Relaxed surfaces of SnNi3 (P63/mmc)

Miller indices refer to the conventional cell with roughly a = 5.2 Å, c = 4.2 Å. A slab's termination, or an adsorbate's site, needn't be the most stable one. Unless it was free, the lattice is the bulk crystal's, which may come from another functional.

A (0001) slab (12 Ni and 4 Sn atoms), relaxed in RPBE:
16
Lattice="5.3616 0 0 -2.6808 4.6433 0 0 0 20.7217" pbc="T T F"
Sn 2.681 1.548 6.955
Ni 0 1.524 7.219
Ni -1.361 3.881 7.219
Ni 1.361 3.881 7.219
Ni 1.287 0.743 9.264
Ni 4.074 0.743 9.264
Sn 0 3.096 9.342
Ni 2.681 3.157 9.264
Sn 2.681 1.548 11.38
Ni 0 1.487 11.457
Ni -1.393 3.9 11.457
Ni 1.393 3.9 11.457
Ni 1.32 0.762 13.503
Ni 4.042 0.762 13.503
Ni 2.681 3.119 13.503
Sn 0 3.096 13.767

A (0001) slab with H added as an adsorbate (1 H, 36 Ni and 12 Sn atoms), relaxed in RPBE with the first 24 atoms held:
49
Lattice="0 9.2865 0 -8.0424 4.6433 0 0 0 20.7217" pbc="T T F"
Sn -2.681 1.548 5.705
Sn -5.362 6.191 5.705
Sn 0 6.191 5.705
Ni 0 1.524 5.969
Ni -6.723 3.881 5.969
Ni -4.001 3.881 5.969
Ni -1.361 3.881 5.969
Ni -2.681 6.167 5.969
Ni -6.681 8.525 5.969
Ni -4.042 8.525 5.969
Ni -1.32 8.525 5.969
Ni -5.362 10.811 5.969
Ni -1.287 0.743 8.014
Ni -2.681 3.157 8.014
Ni -6.755 5.387 8.014
Ni -3.968 5.387 8.014
Ni -1.393 5.387 8.014
Ni -5.362 7.8 8.014
Ni 0 7.8 8.014
Ni -6.649 10.03 8.014
Ni -4.074 10.03 8.014
Sn -5.362 3.096 8.092
Sn 0 3.096 8.092
Sn -2.681 7.739 8.092
Sn -2.681 1.548 10.124
Sn -5.362 6.191 10.126
Sn 0 6.191 10.126
Ni -0.007 1.487 10.217
Ni -6.769 3.908 10.202
Ni -3.965 3.893 10.217
Ni -1.397 3.893 10.217
Ni -2.681 6.113 10.202
Ni -4.07 8.549 10.217
Ni -1.292 8.549 10.217
Ni -6.635 8.552 10.202
Ni -5.354 10.774 10.217
Ni -6.733 5.411 12.248
Ni -4 5.394 12.248
Ni -1.362 5.394 12.248
Ni -5.352 7.769 12.248
Ni -0.01 7.769 12.248
Ni -6.671 10.054 12.248
Ni -1.356 0.783 12.31
Ni -2.681 3.078 12.31
Ni -4.006 10.069 12.31
Sn -5.381 3.107 12.504
Sn -2.681 7.716 12.504
Sn -8.023 7.75 12.504
H -2.681 1.548 13.117

A (0001) slab with H added as an adsorbate (1 H, 36 Ni and 12 Sn atoms), relaxed in RPBE with the first 24 atoms held:
49
Lattice="0 9.2865 0 -8.0424 4.6433 0 0 0 20.7217" pbc="T T F"
Sn -2.681 1.548 5.705
Sn -5.362 6.191 5.705
Sn 0 6.191 5.705
Ni 0 1.524 5.969
Ni -6.723 3.881 5.969
Ni -4.001 3.881 5.969
Ni -1.361 3.881 5.969
Ni -2.681 6.167 5.969
Ni -6.681 8.525 5.969
Ni -4.042 8.525 5.969
Ni -1.32 8.525 5.969
Ni -5.362 10.811 5.969
Ni -1.287 0.743 8.014
Ni -2.681 3.157 8.014
Ni -6.755 5.387 8.014
Ni -3.968 5.387 8.014
Ni -1.393 5.387 8.014
Ni -5.362 7.8 8.014
Ni 0 7.8 8.014
Ni -6.649 10.03 8.014
Ni -4.074 10.03 8.014
Sn -5.362 3.096 8.092
Sn 0 3.096 8.092
Sn -2.681 7.739 8.092
Sn -2.674 1.544 10.131
Sn -5.368 6.187 10.131
Sn 0 6.198 10.131
Ni 0 1.49 10.212
Ni -6.752 3.898 10.212
Ni -3.965 3.896 10.205
Ni -1.392 3.905 10.205
Ni -2.686 6.129 10.205
Ni -6.65 8.548 10.205
Ni -4.078 8.54 10.205
Ni -1.29 8.542 10.212
Ni -5.357 10.772 10.205
Ni -2.666 3.113 12.247
Ni -4.014 5.396 12.247
Ni -1.363 5.421 12.247
Ni -5.376 7.756 12.247
Ni -4.029 10.039 12.247
Ni -6.68 10.065 12.247
Ni -1.336 0.771 12.314
Ni -6.706 5.415 12.314
Ni 0 7.744 12.314
Sn -5.336 3.081 12.523
Sn 0 3.125 12.523
Sn -2.706 7.724 12.523
H 0 0 12.994

A (0001) slab with Cl added as an adsorbate (1 Cl, 36 Ni and 12 Sn atoms), relaxed in RPBE with the first 24 atoms held:
49
Lattice="0 9.2865 0 -8.0424 4.6433 0 0 0 20.7217" pbc="T T F"
Sn -2.681 1.548 5.705
Sn -5.362 6.191 5.705
Sn 0 6.191 5.705
Ni 0 1.524 5.969
Ni -6.723 3.881 5.969
Ni -4.001 3.881 5.969
Ni -1.361 3.881 5.969
Ni -2.681 6.167 5.969
Ni -6.681 8.525 5.969
Ni -4.042 8.525 5.969
Ni -1.32 8.525 5.969
Ni -5.362 10.811 5.969
Ni -1.287 0.743 8.014
Ni -2.681 3.157 8.014
Ni -6.755 5.387 8.014
Ni -3.968 5.387 8.014
Ni -1.393 5.387 8.014
Ni -5.362 7.8 8.014
Ni 0 7.8 8.014
Ni -6.649 10.03 8.014
Ni -4.074 10.03 8.014
Sn -5.362 3.096 8.092
Sn 0 3.096 8.092
Sn -2.681 7.739 8.092
Sn -2.681 1.548 10.117
Sn 0 6.191 10.117
Ni -6.747 3.918 10.217
Ni -3.976 3.918 10.217
Ni -1.423 3.917 10.185
Ni -8.023 6.128 10.217
Ni -2.7 6.128 10.217
Sn -5.362 6.191 10.162
Ni -6.637 8.527 10.217
Ni -4.086 8.527 10.217
Ni -1.258 8.56 10.185
Ni -5.362 10.739 10.185
Ni -1.312 0.784 12.24
Ni -2.704 3.115 12.24
Ni -1.368 5.427 12.24
Ni -6.697 10.031 12.24
Ni -4.026 10.031 12.24
Ni -8.02 12.401 12.24
Ni -6.72 5.407 12.342
Ni -4.003 5.407 12.342
Ni -5.362 7.759 12.342
Sn -0.059 3.129 12.451
Sn -2.622 7.773 12.451
Sn -5.362 12.314 12.451
Cl -5.362 6.191 14.108

A (0001) slab with Cl added as an adsorbate (1 Cl, 36 Ni and 12 Sn atoms), relaxed in RPBE with the first 24 atoms held:
49
Lattice="0 9.2865 0 -8.0424 4.6433 0 0 0 20.7217" pbc="T T F"
Sn -2.681 1.548 5.705
Sn -5.362 6.191 5.705
Sn 0 6.191 5.705
Ni 0 1.524 5.969
Ni -6.723 3.881 5.969
Ni -4.001 3.881 5.969
Ni -1.361 3.881 5.969
Ni -2.681 6.167 5.969
Ni -6.681 8.525 5.969
Ni -4.042 8.525 5.969
Ni -1.32 8.525 5.969
Ni -5.362 10.811 5.969
Ni -1.287 0.743 8.014
Ni -2.681 3.157 8.014
Ni -6.755 5.387 8.014
Ni -3.968 5.387 8.014
Ni -1.393 5.387 8.014
Ni -5.362 7.8 8.014
Ni 0 7.8 8.014
Ni -6.649 10.03 8.014
Ni -4.074 10.03 8.014
Sn -5.362 3.096 8.092
Sn 0 3.096 8.092
Sn -2.681 7.739 8.092
Sn -2.681 1.571 10.141
Sn -5.342 6.18 10.141
Sn -0.02 6.18 10.141
Ni -3.967 3.901 10.246
Ni -1.395 3.901 10.246
Ni -8.024 6.122 10.183
Ni -2.681 6.129 10.246
Ni -6.633 8.531 10.183
Ni -4.072 8.563 10.183
Ni -1.29 8.563 10.183
Ni -5.38 10.765 10.183
Ni -6.771 13.175 10.183
Ni -1.286 0.788 12.236
Ni -6.717 5.363 12.236
Ni -5.322 7.779 12.236
Ni -0.039 7.779 12.236
Ni -6.687 10.006 12.236
Ni -4.076 10.074 12.236
Ni -2.681 3.074 12.357
Ni -4.039 5.428 12.357
Ni -1.322 5.428 12.357
Sn -7.97 7.697 12.468
Sn -2.681 7.823 12.468
Sn -5.434 12.34 12.468
Cl -2.681 4.643 14.099
